Relaxed surfaces of ZnHf2Pd3 (P-3m1)

Miller indices refer to the conventional cell with roughly a = 4.6 Å, c = 5.6 Å. A slab's termination, or an adsorbate's site, needn't be the most stable one. Unless it was free, the lattice is the bulk crystal's, which may come from another functional.

A (0001) slab (12 Hf, 18 Pd and 6 Zn atoms), relaxed in r2SCAN with the first 18 atoms held:
36
Lattice="4.586 0 0 0 7.9432 0 0 0 31.7095" pbc="T T F"
Pd 0 2.648 11.917
Pd 2.293 6.619 11.917
Zn 0 0 13.07
Zn 2.293 3.972 13.07
Pd 2.293 1.324 14.223
Pd 0 5.295 14.223
Hf 0 2.648 14.739
Hf 2.293 6.619 14.739
Pd 0 0 15.855
Pd 2.293 3.972 15.855
Hf 2.293 1.324 16.971
Hf 0 5.295 16.971
Pd 0 2.648 17.487
Pd 2.293 6.619 17.487
Zn 0 0 18.64
Zn 2.293 3.972 18.64
Pd 2.293 1.324 19.792
Pd 0 5.295 19.792
Zn 0 7.902 7.851
Pd 2.293 1.227 8.68
Pd 0 5.311 8.683
Hf 0 2.627 9.165
Hf 2.293 6.572 9.182
Pd 2.293 3.925 10.249
Pd 0 0.033 10.507
Hf 0 5.272 11.325
Hf 2.293 1.337 11.353
Hf 0 2.635 20.357
Hf 2.293 6.643 20.384
Pd 2.293 3.938 21.203
Pd 0 0.047 21.46
Hf 2.293 1.345 22.545
Hf 0 5.343 22.528
Pd 0 2.744 23.03
Pd 2.293 6.604 23.027
Zn 2.293 4.013 23.859

A (0001) slab (6 Hf, 9 Pd and 3 Zn atoms), relaxed in r2SCAN with the first 8 atoms held:
18
Lattice="4.586 0 0 -2.293 3.9716 0 0 0 30.5567" pbc="T T F"
Pd 0 2.648 11.917
Zn 0 0 13.07
Pd 2.293 1.324 14.223
Hf 0 2.648 14.739
Pd 0 0 15.855
Hf 2.293 1.324 16.971
Pd 0 2.648 17.487
Zn 0 0 18.64
Zn 0 0 7.795
Pd 2.293 1.324 8.652
Hf 0 2.648 9.14
Pd 0 0 10.406
Hf 2.293 1.324 11.366
Pd 2.293 1.324 19.795
Hf 0 2.648 20.343
Pd 0 0 21.381
Hf 2.293 1.324 22.472
Pd 0 2.648 22.948

A (10-12) slab (10 Hf, 15 Pd and 5 Zn atoms), relaxed in r2SCAN:
30
Lattice="4.586 0 0 0 9.7014 0 0 0 24.4884" pbc="T T F"
Pd 2.293 2.062 7.252
Hf 0 6.726 7.555
Zn 0 3.593 7.714
Pd 2.293 5.138 7.848
Pd 2.293 8.484 7.834
Hf 0 0.655 7.89
Pd 0 8.309 9.649
Hf 2.293 3.037 9.658
Pd 0 5.178 9.852
Hf 2.293 6.761 9.99
Zn 2.293 9.698 10.178
Pd 0 1.489 10.356
Pd 2.293 4.864 11.856
Pd 2.293 1.545 12.244
Hf 0 3.434 12.187
Zn 0 6.396 12.244
Hf 0 9.357 12.301
Pd 2.293 7.927 12.632
Pd 0 1.6 14.133
Zn 2.293 3.093 14.311
Hf 2.293 6.03 14.498
Pd 0 7.613 14.637
Hf 2.293 0.052 14.83
Pd 0 4.482 14.84
Hf 0 2.435 16.598
Pd 2.293 7.653 16.641
Pd 2.293 4.307 16.655
Zn 0 9.198 16.774
Hf 0 6.065 16.933
Pd 2.293 1.028 17.236

A (11-20) slab (10 Hf, 15 Pd and 5 Zn atoms), relaxed in r2SCAN:
30
Lattice="5.5698 0 0 0 7.9432 0 0 0 24.172" pbc="T T F"
Hf 3.829 2.624 7.466
Hf 1.741 5.319 7.466
Zn 0 0 7.636
Pd 1.061 2.654 7.6
Pd 4.509 5.289 7.6
Pd 2.785 0 7.692
Pd 2.785 3.972 9.672
Hf 1.649 1.283 9.79
Pd 4.41 1.476 9.772
Zn 0 3.972 9.767
Pd 1.16 6.467 9.772
Hf 3.921 6.66 9.79
Zn 0 0 12.086
Pd 2.785 0 12.086
Pd 1.083 2.609 12.086
Hf 3.836 2.691 12.086
Hf 1.733 5.252 12.086
Pd 4.487 5.334 12.086
Hf 1.649 1.283 14.383
Pd 4.41 1.476 14.4
Zn 0 3.972 14.405
Pd 1.16 6.467 14.4
Hf 3.921 6.66 14.383
Pd 2.785 3.972 14.5
Zn 0 0 16.536
Pd 2.785 0 16.48
Pd 1.061 2.654 16.572
Pd 4.509 5.289 16.572
Hf 3.829 2.624 16.706
Hf 1.741 5.319 16.706

A (10-10) slab (8 Hf, 12 Pd and 4 Zn atoms), relaxed in r2SCAN with the first 8 atoms held:
24
Lattice="4.586 0 0 0 5.5698 0 0 0 29.5626" pbc="T T F"
Pd 2.293 1.153 12.795
Hf 2.293 3.901 12.795
Zn 0 0 14.119
Pd 0 2.785 14.119
Hf 2.293 1.669 15.443
Pd 2.293 4.417 15.443
Pd 0 1.153 16.767
Hf 0 3.901 16.767
Hf 2.293 1.984 7.557
Pd 2.293 4.76 7.74
Pd 0 1.246 8.679
Hf 0 3.99 8.826
Pd 2.293 2.685 10.181
Zn 2.293 5.547 10.233
Hf 0 1.632 11.428
Pd 0 4.381 11.463
Zn 2.293 0.016 18.104
Pd 2.293 2.859 18.218
Hf 0 1.732 19.401
Pd 0 4.485 19.368
Pd 2.293 0.947 20.659
Hf 2.293 3.774 20.864
Pd 0 2.692 21.847
Zn 0 5.548 21.798
